Relaxed crystal structures

CoPO4 (P3121), relaxed in r2SCAN+U:
{"group": "P3_121", "cell": {"a": 5.05, "c": 11.008}, "sites": [["Co", "3a", 0.4593, 0, "1/3"], ["P", "3b", 0.4714, 0, "5/6"], ["O", "6c", 0.3962, 0.3076, 0.3917], ["O", "6c", 0.4311, 0.2697, 0.8718]]}

CuCoO3 (R-3), relaxed in r2SCAN+U:
{"group": "R-3", "cell": {"a": 4.849, "c": 13.229}, "sites": [["Cu", "6c", 0, 0, 0.3532], ["Co", "6c", 0, 0, 0.1559], ["O", "18f", 0.3091, 0.0096, 0.247]]}

CuCoO3 (R32), relaxed in r2SCAN+U:
{"group": "R32", "cell": {"a": 4.865, "c": 13.164}, "sites": [["Cu", "6c", 0, 0, 0.0991], ["Co", "6c", 0, 0, 0.4031], ["O", "9d", 0.315, 0, 0], ["O", "9e", 0.7074, 0, 0.5]]}

CuCo3O6 (R32), relaxed in r2SCAN+U:
{"group": "R32", "cell": {"a": 4.814, "c": 26.164}, "sites": [["Cu", "6c", 0, 0, 0.0501], ["Co", "6c", 0, 0, 0.2012], ["Co", "6c", 0, 0, 0.2982], ["Co", "6c", 0, 0, 0.452], ["O", "9d", 0.6852, 0, 0], ["O", "18f", 0.2949, -0.0073, 0.2489], ["O", "9e", 0.697, 0, 0.5]]}

CuCoO(PO4) (Imma), relaxed in r2SCAN+U:
{"group": "Imma", "cell": {"a": 5.349, "b": 5.356, "c": 11.986}, "sites": [["Cu", "4a", 0, 0, 0], ["Co", "4d", 0.25, 0.25, 0.75], ["P", "4e", 0, 0.25, 0.3758], ["O", "4e", 0, 0.25, 0.8755], ["O", "8i", 0.2573, 0.25, 0.0544], ["O", "8h", 0, 0.0089, 0.3074]]}

CuCoO(PO4) (C2/c), relaxed in r2SCAN+U:
{"group": "I2/a", "cell": {"a": 5.381, "b": 11.73, "c": 5.516, "beta": 98.08}, "sites": [["Cu", "4a", 0, 0, 0], ["Co", "4c", 0.25, 0.75, 0.25], ["P", "4e", 0.25, 0.3714, 0], ["O", "4e", 0.25, 0.887, 0], ["O", "8f", 0.2179, 0.0566, 0.266], ["O", "8f", 0.0134, 0.2998, 0.0145]]}

Co2O(PO4) (I41/amd), relaxed in r2SCAN+U:
{"group": "I4_1/amd", "origin": 2, "cell": {"a": 5.369, "c": 11.95}, "sites": [["Co", "8c", 0, 0, 0], ["P", "4b", 0, 0.25, 0.375], ["O", "4a", 0, 0.75, 0.125], ["O", "16h", 0, 0.0099, 0.3053]]}

CuCoO3 (R32), relaxed in r2SCANh:
{"group": "R32", "cell": {"a": 4.84, "c": 13.092}, "sites": [["Cu", "6c", 0, 0, 0.099], ["Co", "6c", 0, 0, 0.4032], ["O", "9d", 0.3151, 0, 0], ["O", "9e", 0.708, 0, 0.5]]}
